Relaxed structures: amorphous Co66Hf20Ni14

A learned potential made each cell by melting and quenching, and DFT then relaxed it at 0 K.

A cell of the glass, with its volume free (Co66Hf20Ni14), relaxed in r2SCAN:
100
Lattice="10.8436 0 0 0 10.8436 0 0 0 10.8436" pbc="T T T"
Co 8.97 4.633 0.175
Co 5.44 10.469 0.222
Co 0.753 1.685 0.366
Hf 3.236 0.964 0.57
Hf 4.639 3.794 0.642
Hf 0.381 5.825 0.897
Ni 8.88 6.821 0.894
Co 6.521 5.809 1.08
Co 3.263 9.216 1.121
Co 0.936 10.255 1.075
Ni 9.284 9.231 1.165
Ni 2.074 3.583 1.267
Co 6.114 1.648 1.543
Ni 5.365 8.197 1.492
Co 10.464 3.322 1.651
Co 8.06 2.953 1.817
Hf 3.362 6.307 1.761
Ni 1.261 8.014 1.91
Co 7.063 10.083 1.872
Hf 9.272 0.811 1.959
Co 7.559 7.781 2.435
Co 6.054 3.834 2.759
Co 3.855 2.6 2.875
Hf 8.65 5.105 2.924
Co 9.936 7.508 2.958
Hf 4.727 10.798 2.982
Hf 1.335 1.447 3.082
Co 2.358 9.891 3.136
Co 5.842 6.447 3.224
Ni 10.818 9.724 3.196
Co 3.962 8.071 3.411
Hf 1.167 4.5 3.682
Co 8.56 9.418 3.683
Co 4.091 4.868 3.858
Co 7.116 0.391 4.029
Co 10.058 2.892 4.021
Co 6.11 8.917 4.046
Co 7.754 2.622 4.262
Hf 1.654 7.579 4.4
Co 5.432 2.285 4.652
Co 6.511 4.87 4.78
Ni 10.332 6.111 4.767
Co 3.287 0.922 4.924
Co 2.871 3.154 4.93
Hf 9.666 0.445 5.08
Hf 7.914 7.263 5.091
Co 1.291 10.346 5.115
Co 3.587 9.378 5.303
Ni 10.334 8.574 5.519
Co 8.733 4.55 5.619
Hf 4.671 6.813 5.697
Co 5.367 10.816 5.689
Co 0.952 1.883 5.754
Co 4.761 4.076 6.092
Co 2.686 5.138 6.148
Ni 7.372 1.032 6.332
Co 0.243 4.131 6.27
Co 6.178 8.789 6.408
Co 9.349 2.469 6.523
Co 6.942 3.315 6.556
Co 0.892 6.495 6.694
Co 1.737 8.736 6.79
Co 8.511 9.59 6.786
Co 2.504 0.189 7.015
Co 9.442 6.292 7.003
Co 5.114 1.799 7.162
Co 2.917 2.587 7.179
Co 6.869 5.585 7.169
Ni 0.041 10.425 7.27
Co 4.104 9.236 7.576
Co 7.774 7.706 7.861
Co 10.576 8.141 8.025
Co 1.725 4.369 8.137
Co 8.969 0.746 8.211
Hf 2.94 6.907 8.297
Co 5.553 7.391 8.306
Hf 0.626 1.836 8.44
Hf 6.395 10.491 8.417
Hf 4.807 4.245 8.53
Hf 9.163 4.208 8.453
Co 7.326 2.251 8.567
Co 3.808 0.648 8.809
Co 0.509 6.123 9.066
Co 8.954 9.346 9.184
Hf 1.757 9.727 9.311
Ni 9.136 6.717 9.479
Co 6.91 5.633 9.588
Ni 2.796 2.786 9.742
Co 5.418 1.837 9.888
Co 4.315 8.869 9.875
Co 10.293 0.017 10.19
Ni 0.451 3.812 10.155
Co 2.581 5.119 10.251
Co 9.303 2.269 10.445
Co 4.77 6.503 10.37
Ni 10.8 8.199 10.511
Co 7.763 0.33 10.585
Co 7.104 3.35 10.579
Co 2.299 7.519 10.641
Hf 7.078 8.282 10.55

A cell of the glass, with its volume free (Co66Hf20Ni14), relaxed in r2SCAN:
100
Lattice="10.8456 0 0 0 10.8456 0 0 0 10.8456" pbc="T T T"
Co 5.835 1.495 0.141
Co 6.804 5.645 0.207
Co 8.948 7.167 0.447
Co 10.603 8.892 0.367
Ni 9.906 0.395 0.828
Co 9.142 4.808 0.75
Co 2.091 10.479 0.799
Hf 2.375 8.004 0.888
Co 0.612 4.629 1.022
Co 4.597 5.8 1.155
Ni 3.656 1.795 1.256
Ni 8.605 2.496 1.387
Hf 4.532 10.165 1.402
Hf 6.717 7.927 1.613
Co 2.947 3.989 1.734
Hf 7.495 0.284 1.903
Hf 0.999 2.116 1.896
Hf 6.056 3.553 1.983
Co 8.916 8.873 2.426
Hf 10.65 6.809 2.523
Ni 8.159 5.957 2.563
Co 2.333 6.096 2.567
Co 4.375 7.617 2.611
Hf 0.322 10.017 2.767
Co 9.618 3.957 2.923
Co 5.354 1.143 2.982
Co 2.603 0.204 3.054
Co 9.737 1.504 3.265
Co 4.088 4.955 3.483
Ni 2.061 8.324 3.455
Co 7.611 2.345 3.742
Co 5.997 6.138 3.678
Ni 6.458 9.525 3.727
Co 1.262 4.397 3.768
Hf 3.381 2.413 3.962
Co 0.97 1.279 4.439
Co 7.714 4.554 4.469
Co 5.547 3.499 4.564
Hf 3.996 9.617 4.6
Co 9.89 5.577 4.695
Ni 3.804 6.906 4.738
Hf 7.964 7.519 4.742
Co 10.424 8.387 4.751
Hf 8.839 10.56 4.753
Co 10.491 3.212 4.983
Ni 1.434 9.897 5.276
Hf 5.989 0.956 5.42
Hf 1.458 6.779 5.406
Co 3.166 4.592 5.601
Co 8.637 2.266 5.764
Co 5.411 7.965 5.923
Co 2.907 0.762 6.114
Co 1.701 2.88 6.1
Hf 5.719 5.49 6.308
Co 6.785 9.592 6.419
Co 0.003 0.797 6.504
Co 6.673 3.163 6.58
Co 8.618 4.728 6.608
Co 4.302 2.545 6.74
Co 9.872 6.843 6.703
Co 0.422 4.802 6.767
Co 9.084 9.101 6.792
Ni 3.598 6.534 7.134
Co 2.916 8.721 7.133
Co 0.462 8.834 7.112
Co 8.312 0.66 7.317
Co 7.581 7.259 7.433
Co 4.588 10.318 7.43
Co 10.203 2.865 7.499
Co 1.866 10.648 7.934
Co 0.971 6.708 8.143
Ni 6.153 1.047 8.195
Co 1.426 2.159 8.239
Co 8.079 2.789 8.347
Hf 3.075 4.308 8.266
Co 5.291 8.101 8.302
Co 6.931 5.079 8.518
Co 7.536 9.583 8.546
Co 5.529 3.271 8.712
Hf 10.099 10.588 8.925
Co 9.631 8.048 9.003
Hf 9.268 5.504 9.053
Ni 0.744 4.519 9.259
Co 2.968 7.181 9.263
Hf 3.751 1.238 9.426
Co 4.934 5.847 9.428
Co 1.252 8.84 9.401
Co 3.547 9.482 9.495
Co 7.141 7.484 9.678
Co 7.889 0.897 9.989
Ni 1.127 0.804 10.139
Co 5.921 10.027 10.083
Hf 10.084 2.619 10.184
Ni 7.352 3.445 10.431
Co 2.107 3.035 10.52
Co 0.436 6.646 10.514
Co 4.475 3.732 10.676
Co 2.58 5.458 10.753
Ni 4.847 7.861 10.75
Co 8.339 9.44 10.771

A cell of the glass, with its volume free (Co66Hf20Ni14), relaxed in r2SCAN:
100
Lattice="10.8409 0 0 0 10.8409 0 0 0 10.8409" pbc="T T T"
Co 8.358 8.331 0.188
Co 3.78 1.054 0.48
Hf 6.416 1.757 0.596
Co 1.298 0.756 0.778
Ni 5.992 4.276 0.805
Co 10.119 10.084 0.842
Co 10.753 7.862 0.926
Co 2.089 2.956 1.074
Co 3.217 9.748 1.101
Co 9.561 1.481 1.295
Hf 3.669 5.408 1.28
Co 2.198 7.684 1.442
Co 7.871 10.268 1.45
Co 0.975 5.544 1.471
Co 8.311 3.505 1.644
Co 4.641 7.994 1.666
Co 5.542 10.41 1.81
Hf 9.04 6.128 1.941
Co 6.889 8.235 2.053
Ni 4.246 2.869 2.174
Co 10.565 3.856 2.327
Co 1.01 9.796 2.329
Co 6.404 5.947 2.551
Co 3.18 0.56 2.759
Co 7.618 1.304 2.779
Co 9.339 8.702 2.791
Ni 2.211 3.989 3.18
Co 0.559 7.406 3.157
Co 9.497 0.071 3.334
Hf 0.77 1.705 3.312
Ni 5.426 1.149 3.444
Hf 6.435 3.47 3.5
Co 2.617 6.372 3.668
Co 2.574 8.687 3.655
Co 4.623 9.579 3.718
Co 7.077 9.876 3.714
Co 4.986 7.312 3.801
Co 9.16 2.613 3.878
Ni 4.374 4.876 3.935
Co 8.568 4.843 4.109
Co 7.74 7.402 4.124
Hf 0.32 4.89 4.606
Co 0.406 9.579 4.562
Co 2.159 0.18 4.876
Hf 3.632 2.464 4.892
Co 9.911 7.241 4.874
Co 6.408 5.737 5.014
Co 8.974 9.486 5.227
Hf 7.477 0.929 5.421
Co 4.941 0.151 5.458
Co 10.18 1.048 5.593
Co 1.516 7.184 5.562
Ni 2.565 4.703 5.769
Co 4.161 6.6 5.774
Hf 6.305 8.714 5.945
Co 1.291 2.397 6.097
Co 9.7 3.37 6.108
Co 7.268 3.743 6.216
Co 8.573 5.711 6.24
Co 4.999 4.329 6.271
Hf 3.217 9.075 6.315
Ni 10.796 8.604 6.684
Co 5.529 1.99 6.927
Co 8.584 7.873 6.906
Ni 3.242 0.946 7.095
Hf 0.882 10.762 7.383
Co 8.256 2.087 7.5
Co 8.885 10.433 7.47
Hf 10.738 6.14 7.598
Hf 6.209 6.188 7.608
Co 5.196 10.386 7.645
Co 1.012 3.914 7.788
Ni 3.601 3.421 7.921
Hf 2.923 6.061 7.927
Co 10.432 2.119 8.08
Ni 8.991 4.282 8.343
Co 4.668 8.081 8.275
Ni 1.761 8.31 8.287
Co 6.913 0.666 8.606
Co 7.256 8.806 8.589
Hf 6.332 3.521 8.907
Co 8.354 6.645 8.929
Co 4.666 1.371 9.104
Ni 3.165 10.195 9.068
Hf 10.087 8.708 9.209
Hf 2.067 1.885 9.318
Co 4.578 5.36 9.571
Co 10.518 0.616 9.784
Ni 8.485 2.243 9.895
Ni 2.073 4.563 9.945
Co 8.34 10.643 10.069
Co 1.409 6.84 10.186
Co 3.504 7.881 10.245
Co 10.134 6.023 10.27
Hf 5.514 9.77 10.291
Co 4.095 3.225 10.503
Co 1.413 9.395 10.508
Hf 10.558 3.506 10.571
Co 8.105 4.811 10.575
Hf 6.265 6.754 10.658

A cell of the glass, with its volume free (Co66Hf20Ni14), relaxed in r2SCAN:
100
Lattice="10.8561 0 0 0 10.8561 0 0 0 10.8561" pbc="T T T"
Co 6.28 8.416 0.105
Co 4.922 2.492 0.159
Co 2.678 3.195 0.296
Co 0.987 4.881 0.365
Co 4.184 7.493 0.402
Hf 0.222 2.257 0.727
Ni 5.04 4.89 0.776
Co 2.95 0.954 0.912
Co 6.818 1.293 0.874
Co 9.249 4.365 0.899
Hf 7.356 6.076 1.071
Ni 8.646 8.329 1.354
Co 1.042 10.771 1.463
Co 0.398 8.512 1.606
Co 6.474 10.02 1.781
Co 8.692 2.442 1.987
Co 6.599 3.48 2.044
Hf 9.167 10.799 2.012
Hf 2.915 5.933 2.119
Hf 3.068 9.127 2.231
Co 4.73 0.624 2.255
Co 5.713 7.906 2.374
Hf 10.594 5.936 2.49
Hf 4.054 3.055 2.552
Co 1.447 3.76 2.722
Ni 6.807 1.161 3.229
Co 5.716 5.686 3.156
Co 8.454 4.548 3.337
Co 2.604 0.647 3.474
Co 0.212 1.466 3.46
Co 8.032 6.886 3.46
Co 9.903 8.335 3.548
Co 7.621 9.275 3.636
Co 0.78 9.871 3.62
Ni 1.442 7.498 3.894
Co 4.076 7.429 4.079
Co 8.834 1.962 4.194
Ni 10.407 3.746 4.405
Ni 3.714 4.674 4.416
Hf 5.143 10.039 4.444
Hf 6.368 3.554 4.625
Co 1.43 5.226 4.684
Ni 4.669 1.771 4.757
Ni 10.141 6.275 4.936
Ni 6.37 7.662 4.864
Hf 2.081 2.711 5.137
Hf 9.445 10.469 5.119
Co 2.653 9.175 5.153
Co 7.028 0.929 5.51
Co 8.019 5.578 5.529
Co 1.218 0.152 5.582
Co 5.361 5.802 5.574
Co 8.691 7.98 5.599
Co 3.069 6.58 5.903
Co 0.26 8.626 5.905
Co 10.375 1.805 6.029
Co 8.338 3.101 6.136
Co 3.389 0.495 6.194
Co 7.049 9.6 6.251
Co 4.441 3.841 6.64
Co 0.91 6.513 6.599
Co 4.556 8.383 6.59
Hf 10.524 4.229 6.976
Co 6.133 2.326 7.134
Co 2.364 4.519 7.242
Co 6.732 4.679 7.205
Co 5.341 0.119 7.319
Co 1.5 1.774 7.459
Hf 6.929 7.267 7.479
Co 0.008 10.669 7.557
Ni 4.606 5.999 7.746
Ni 9.477 6.571 7.685
Co 9.112 9.025 7.699
Hf 8.282 0.62 7.843
Hf 2.454 9.823 7.973
Ni 2.564 7.256 8.138
Co 0.353 8.156 8.412
Co 8.103 3.158 8.469
Hf 3.758 2.094 8.591
Co 6.421 9.517 8.677
Co 10.426 1.879 8.759
Ni 0.851 5.738 8.84
Co 4.508 8.206 9.022
Co 5.66 3.999 9.144
Co 1.369 3.388 9.192
Co 7.959 5.357 9.327
Co 6.388 1.517 9.381
Co 9.988 4.052 9.615
Ni 8.153 7.974 9.676
Co 1.645 0.883 9.754
Hf 3.3 5.282 9.765
Co 5.923 6.378 9.752
Hf 10.344 10.068 10.058
Co 8.743 1.64 10.392
Hf 10.083 6.75 10.431
Co 7.73 10.287 10.476
Hf 4.74 10.504 10.473
Co 2.21 9.503 10.575
Co 7.274 3.505 10.699
Co 1.813 7.244 10.808
